Relaxed structures: R-3m Ba3Nb2O8(01-12) on I-42d CuInSe2(110)

2 cells of Ba3Nb2O8(01-12) on 2 of CuInSe2(110), with [01-1-1] along [1-10]; the film is strained by +3.4% and −3.3% in the plane and −0.4% along its normal. The learned potential PET-MAD placed the film on the substrate, for up to three pairs of terminations. DFT then relaxed up to 6 Å on each side of the interface, with the rest of the substrate held and the rest of the film rigid, and the same atoms of each slab alone.

The interface (24 Ba, 22 Cu, 22 In, 16 Nb, 64 O and 44 Se atoms), relaxed in r2SCAN+rVV10:
192
Lattice="4.7131 6.689 0 -9.4933 6.689 0 0 0 53.76" pbc="T T F"
Se -6.941 7.616 6.507
Se 0.162 7.616 6.507
Se -2.388 4.078 6.674
Se -4.778 10.767 6.674
In -9.012 6.515 7.378
In -1.908 6.515 7.378
Cu -6.826 9.763 7.395
Cu 0.277 9.763 7.395
Cu -6.184 6.815 8.616
Cu 0.919 6.815 8.616
Se -5.91 4.343 8.719
Se 1.193 4.343 8.719
In -1.187 3.265 8.821
In -3.577 9.954 8.821
Se -3.761 7.378 8.951
Se 3.342 7.378 8.951
Se -7.209 7.451 10.72
Se -0.106 7.451 10.72
In -4.744 3.377 10.843
In 2.359 3.377 10.843
Cu -2.399 6.683 10.827
Cu 4.705 6.683 10.827
Se -2.302 4.273 10.977
Se -4.692 10.962 10.977
Se -1.115 0.937 12.768
Se -3.506 7.626 12.768
Cu -1.195 3.345 12.891
In -5.942 6.689 12.891
In 1.161 6.689 12.891
Cu -3.585 10.034 12.891
Se 1.099 4.08 13.015
Se -1.291 10.769 13.015
Se -2.453 4.08 14.813
Se -4.843 10.769 14.813
In 0 0 14.937
Cu -4.747 3.344 14.937
Cu 2.357 3.344 14.937
In -2.39 6.689 14.937
Se -7.057 7.626 15.06
Se 0.046 7.626 15.06
Se -5.862 4.282 16.859
Se 1.241 4.282 16.859
In -1.195 3.345 16.983
Cu -5.942 6.689 16.983
Cu 1.161 6.689 16.983
In -3.585 10.034 16.983
Se -3.648 7.424 17.106
Se 3.455 7.424 17.106
Se -7.199 7.424 18.905
Se -0.096 7.424 18.905
Cu 0 0 19.028
In -4.747 3.344 19.028
In 2.357 3.344 19.028
Cu -2.39 6.689 19.028
Se -2.31 4.282 19.152
Se -4.701 10.971 19.152
Se -1.115 0.937 20.95
Se -3.506 7.626 20.95
Cu -1.195 3.345 21.074
In -5.942 6.689 21.074
In 1.161 6.689 21.074
Cu -3.585 10.034 21.074
Se 1.099 4.08 21.198
Se -1.291 10.769 21.198
Se -4.887 10.79 22.946
Se -2.458 4.08 22.974
In 0.012 0.028 23.141
Cu 2.328 3.338 23.134
Cu -4.744 3.364 23.117
In -2.399 6.682 23.139
Se -7.036 7.636 23.243
Se 0.03 7.651 23.229
Se 1.238 4.333 25.04
Se -5.926 4.383 24.963
In -3.574 9.936 25.007
In -1.186 3.405 25.143
Cu 1.128 6.727 25.138
Cu -5.897 6.82 25.206
Se 3.42 7.473 25.292
Se -3.563 7.38 25.392
In 0.009 9.806 26.818
Cu -4.629 13.266 26.937
Se -7.146 7.511 27.119
In 2.327 3.344 27.183
Se -2.407 4.371 27.24
Se 0.111 7.271 27.247
Se -4.678 10.823 27.156
Cu -2.258 6.807 27.398
O -0.999 10.075 28.662
O 4.092 6.539 28.973
O 1.991 4.167 29.119
Ba -2.263 1.863 29.257
Ba -7.324 5.361 29.349
O -2.604 7.384 29.359
Nb -1.37 8.662 29.878
Nb 3.313 5.225 29.989
O 0.079 7.919 30.769
O -0.407 2.464 30.931
O -2.718 3.876 30.867
Ba -0.288 5.166 30.867
O -5.287 5.614 30.912
Ba -4.767 8.267 30.942
O -4.838 11.039 30.91
O -7.342 7.397 30.984
O -2.299 9.539 31.197
O 2.338 6.124 31.25
Nb 0.894 1.645 31.945
Nb -3.885 4.903 31.85
O -2.968 6.344 32.574
Ba 2.015 8.34 32.884
Ba -2.705 11.669 32.908
O 1.705 2.925 32.993
O 0.059 0.42 33.069
O -4.634 3.793 33.14
O 0.317 6.049 33.389
O -4.338 9.35 33.414
Ba 3.165 4.902 33.726
Ba -1.586 8.249 33.713
O -1.418 3.545 34.078
O -6.082 6.835 34.067
Nb -0.383 4.929 34.72
Nb -5.129 8.273 34.72
O 2.904 7.005 35.432
O 0.481 8.701 35.441
O -1.842 10.35 35.432
O -4.265 12.045 35.441
Ba 0.73 1.453 35.621
Ba -4.016 4.798 35.621
O 0.931 4.237 35.812
O -1.481 5.944 35.797
O -3.816 7.581 35.812
O -6.228 9.289 35.797
Nb 1.808 8.014 36.519
Nb -2.938 11.358 36.519
O -1.934 2.698 37.294
O -6.681 6.043 37.294
Ba 3.018 4.699 37.505
Ba -1.729 8.043 37.505
O 1.027 6.899 37.779
O -3.72 10.244 37.779
O 1.426 2.44 38.117
O -3.32 5.785 38.117
Ba -0.573 4.647 38.389
Ba -5.32 7.992 38.389
O 4.37 6.653 38.597
O -0.376 9.998 38.597
Nb 0.634 1.331 39.375
Nb -4.112 4.676 39.375
O 1.498 5.103 40.096
O -0.825 6.753 40.087
O -3.248 8.448 40.096
O -5.572 10.097 40.087
Ba 1.714 7.889 40.276
Ba -3.033 11.233 40.276
O -0.464 2.347 40.451
O -2.799 3.984 40.467
O -5.211 5.691 40.451
O -7.545 7.328 40.467
Nb 2.825 4.417 41.174
Nb -1.921 7.761 41.174
O 3.807 5.816 41.861
O -0.939 9.16 41.861
Ba -0.698 4.448 42.1
Ba -5.445 7.792 42.1
O 2.112 3.276 42.473
O -2.634 6.62 42.473
O -2.489 2.238 42.796
O -7.236 5.582 42.796
Ba 0.402 1.022 43.05
Ba -4.345 4.366 43.05
O 0.786 6.311 43.201
O -3.961 9.656 43.201
Nb 1.538 7.766 44.072
Nb -3.209 11.111 44.072
O -0.142 3.26 44.479
O -4.889 6.604 44.479
Ba 2.442 4.398 44.883
Ba -2.304 7.743 44.883
O 2.984 7.13 45.028
O -1.763 10.474 45.028
O 0.322 8.745 45.071
O -4.425 12.09 45.071
O -2.538 5 45.423
O -7.285 8.344 45.423
Nb -0.908 4.154 45.924
Nb -5.655 7.498 45.924
O 0.438 5.315 46.344
O -4.308 8.66 46.344
Ba 0.136 0.759 46.724
Ba -4.611 4.103 46.724
O -1.241 2.898 47.232
O -5.988 6.243 47.232

The strained slab of R-3m Ba3Nb2O8(01-12) alone (24 Ba, 16 Nb and 64 O atoms), relaxed in r2SCAN+rVV10:
104
Lattice="4.7131 6.689 0 -9.4933 6.689 0 0 0 32" pbc="T T F"
O -0.292 9.214 6.709
O -5.038 12.555 6.708
Ba -2.535 1.951 7.208
Ba -7.282 5.294 7.208
O -1.973 6.823 7.572
O -6.723 10.168 7.574
Nb 3.38 5.138 8.009
Nb -1.367 8.482 8.009
O 2.011 6.365 8.494
O -2.737 9.707 8.494
O -0.537 2.428 8.837
O -5.284 5.772 8.837
O -2.857 3.821 8.936
O -7.604 7.165 8.936
Ba -0.452 5.24 9.089
Ba -5.2 8.585 9.09
O -0.274 8.097 9.463
O -5.021 11.441 9.463
Nb 0.789 1.638 9.857
Nb -3.957 4.983 9.857
O 1.873 2.878 10.709
O -2.874 6.224 10.708
Ba 2.004 8.364 10.889
Ba -2.742 11.708 10.889
O -0.067 0.616 11.146
O -4.813 3.961 11.146
O 0.465 5.997 11.486
O -4.282 9.342 11.486
Ba 3.151 4.898 11.823
Ba -1.596 8.243 11.823
O -1.371 3.557 12.063
O -6.117 6.902 12.063
Nb -0.382 4.937 12.773
Nb -5.129 8.281 12.773
O 2.905 7.013 13.485
O 0.482 8.709 13.494
O -1.842 10.358 13.485
O -4.265 12.053 13.494
Ba 0.731 1.461 13.674
Ba -4.016 4.806 13.674
O -1.481 5.952 13.849
O -6.227 9.297 13.849
O 0.931 4.245 13.865
O -3.815 7.589 13.865
Nb 1.809 8.022 14.572
Nb -2.938 11.367 14.572
O -1.934 2.706 15.347
O -6.68 6.051 15.347
Ba 3.018 4.707 15.557
Ba -1.728 8.052 15.557
O 1.027 6.907 15.832
O -3.719 10.252 15.832
O 1.427 2.448 16.169
O -3.32 5.793 16.169
Ba -0.573 4.655 16.442
Ba -5.32 8 16.442
O 4.371 6.661 16.65
O -0.376 10.006 16.65
Nb 0.634 1.339 17.428
Nb -4.112 4.684 17.428
O 1.498 5.111 18.149
O -0.825 6.761 18.14
O -3.248 8.456 18.149
O -5.572 10.105 18.14
Ba 1.714 7.897 18.328
Ba -3.033 11.242 18.328
O -0.464 2.355 18.504
O -2.798 3.992 18.519
O -5.211 5.699 18.504
O -7.545 7.337 18.519
Nb 2.825 4.425 19.227
Nb -1.921 7.769 19.227
O 3.808 5.824 19.914
O -0.939 9.168 19.914
Ba -0.698 4.456 20.152
Ba -5.444 7.8 20.152
O 2.112 3.284 20.526
O -2.634 6.628 20.526
O -2.489 2.246 20.849
O -7.236 5.59 20.849
Ba 0.402 1.03 21.103
Ba -4.345 4.374 21.103
O 0.786 6.319 21.254
O -3.961 9.664 21.254
Nb 1.538 7.774 22.124
Nb -3.208 11.119 22.124
O -0.142 3.268 22.532
O -4.888 6.613 22.532
Ba 2.443 4.406 22.936
Ba -2.304 7.751 22.936
O 2.984 7.138 23.081
O 0.322 8.753 23.124
O -1.762 10.482 23.081
O -4.425 12.098 23.124
O -2.538 5.008 23.476
O -7.285 8.352 23.476
Nb -0.908 4.162 23.977
Nb -5.654 7.506 23.977
O 0.439 5.323 24.397
O -4.308 8.668 24.397
Ba 0.136 0.767 24.777
Ba -4.61 4.111 24.777
O -1.241 2.906 25.285
O -5.987 6.251 25.285
